Relaxed structures: FrBrCl3

In FrBrCl3, one Cl atom in 18 (site 5 of 6) was replaced by O or I. All runs used one cell of 30 atoms, in which the atoms and the lattice relaxed.

FrBrCl3 (P1), relaxed in HSE06:
30
Lattice="-7.7328 -7.2994 -0.1198 6.0476 1.2794 9.8181 -9.5963 7.4057 -0.2159" pbc="T T T"
Fr -11.632 0.009 -0.198
Fr -5.856 -0.027 -0.087
Fr -0.079 -0.062 0.025
Cl -9.518 -3.652 0.17
Cl -7.562 3.682 0.177
Cl -3.742 -3.688 0.281
Cl -14.602 0.378 1.852
Cl -8.826 0.342 1.964
Cl -3.049 0.307 2.076
Br -9.553 2.62 2.316
Br -5.733 -4.751 2.42
Br -3.776 2.584 2.428
Cl -10.237 4.86 2.619
Cl -6.417 -2.51 2.723
Cl -4.461 4.825 2.731
Fr -9.332 -1.838 4.815
Fr -7.376 5.497 4.823
Fr -3.556 -1.873 4.927
Cl -6.472 -0.185 6.442
Cl -4.516 7.15 6.45
Cl -0.696 -0.221 6.554
Br -8.112 1.695 6.597
Br -4.292 -5.675 6.701
Br -2.336 1.66 6.709
Cl -9.649 3.39 6.828
Cl -5.829 -3.98 6.932
Cl -3.872 3.355 6.94
Cl -8.037 -1.517 8.472
Cl -6.08 5.817 8.48
Cl -2.26 -1.553 8.584

I substituting for Cl (site 5 of 6) in FrBrCl3 (P1), 1 in 18, relaxed in r2SCAN:
30
Lattice="-7.695 -7.1833 0.0526 5.6616 1.4079 9.349 -9.4384 7.1743 0.1941" pbc="T T T"
Fr -7.773 -7.037 0.089
Fr -5.715 0.28 0.28
Cl -9.474 -3.656 0.397
Cl -3.857 -3.562 0.465
Cl -7.508 3.627 0.663
Cl -14.334 0.327 2.394
Cl -2.896 0.328 2.423
Cl -8.621 0.366 2.391
Br -5.796 -4.613 2.468
Br -3.685 2.608 2.598
Cl -6.631 -2.375 2.685
Br -9.472 2.626 2.673
Cl -4.4 4.896 2.696
Cl -10.245 4.87 2.93
Fr -3.799 -2.21 4.851
Fr -7.107 4.876 4.885
Fr -9.361 -1.997 5.05
I -0.741 -0.225 6.295
Br 3 1.597 6.399
Cl -6.583 -0.265 6.548
Br -2.602 1.73 6.492
Cl -4.684 7.046 6.524
Cl -6.402 -3.947 6.611
Br -8.27 1.556 6.582
Cl -9.867 3.278 6.721
Cl -4.307 3.47 6.775
Cl -2.429 -1.482 8.303
Cl -8.2 -1.455 8.645
Cl -6.315 5.776 8.608
Fr -5.722 1.537 9.509

I substituting for Cl (site 5 of 6) in FrBrCl3 (P1), 1 in 18, relaxed in PBEsol:
30
Lattice="-7.6229 -7.0388 0.0145 5.6222 1.4141 9.2828 -9.3434 7.024 0.2024" pbc="T T T"
Fr -7.717 -6.87 0.053
Fr -5.664 0.297 0.244
Cl -9.409 -3.625 0.404
Cl -3.835 -3.513 0.458
Cl -7.45 3.527 0.675
Cl -14.188 0.309 2.313
Cl -8.526 0.347 2.324
Br -5.705 -4.489 2.396
Cl -2.874 0.292 2.361
Br -9.338 2.596 2.633
Br -3.633 2.56 2.565
Cl -6.54 -2.268 2.657
Cl -11.962 -2.203 2.721
Cl -10.112 4.821 2.936
Fr -3.756 -2.154 4.787
Fr -7.023 4.806 4.843
Fr -9.258 -1.936 4.974
I -0.736 -0.255 6.273
Br 2.961 1.577 6.358
Br -2.563 1.722 6.439
Cl -6.357 -3.834 6.497
Cl -6.534 -0.285 6.533
Br -8.169 1.555 6.539
Cl -4.652 6.881 6.543
Cl -9.733 3.292 6.667
Cl -4.244 3.447 6.718
Cl -2.402 -1.457 8.21
Cl -8.103 -1.406 8.52
Cl -6.224 5.673 8.515
Fr -5.662 1.558 9.424

I substituting for Cl (site 5 of 6) in FrBrCl3 (P1), 1 in 18, relaxed in HSE06:
30
Lattice="-7.8113 -7.3845 -0.1992 5.9833 1.5251 9.7631 -9.6194 7.4219 0.0401" pbc="T T T"
Cl -9.507 -3.754 0.05
Fr -0.089 -0.005 0.09
Fr -5.991 0.085 0.142
Cl -3.813 -3.661 0.324
Cl -7.621 3.743 0.419
Cl -14.627 0.357 2.049
Cl -8.966 0.404 2.107
Cl -3.097 0.252 2.16
Br -5.827 -4.84 2.384
Br -3.725 2.559 2.454
Br -9.6 2.705 2.574
Cl -6.613 -2.618 2.711
Cl -4.315 4.842 2.707
Cl -10.185 4.941 2.998
Fr -3.754 -2.117 4.839
Fr -9.455 -1.819 4.923
Fr -7.007 5.206 4.977
I -0.671 0.052 6.28
Cl -6.636 -0.093 6.482
Br -2.509 1.979 6.612
Br -4.526 -5.54 6.662
Br -8.227 1.807 6.67
Cl -4.646 7.475 6.693
Cl -6.131 -3.888 6.944
Cl -9.706 3.56 6.948
Cl -4.199 3.694 6.983
Cl -2.296 -1.374 8.399
Cl -8.215 -1.352 8.567
Cl -6.226 6.12 8.75
Fr -5.689 1.553 9.587
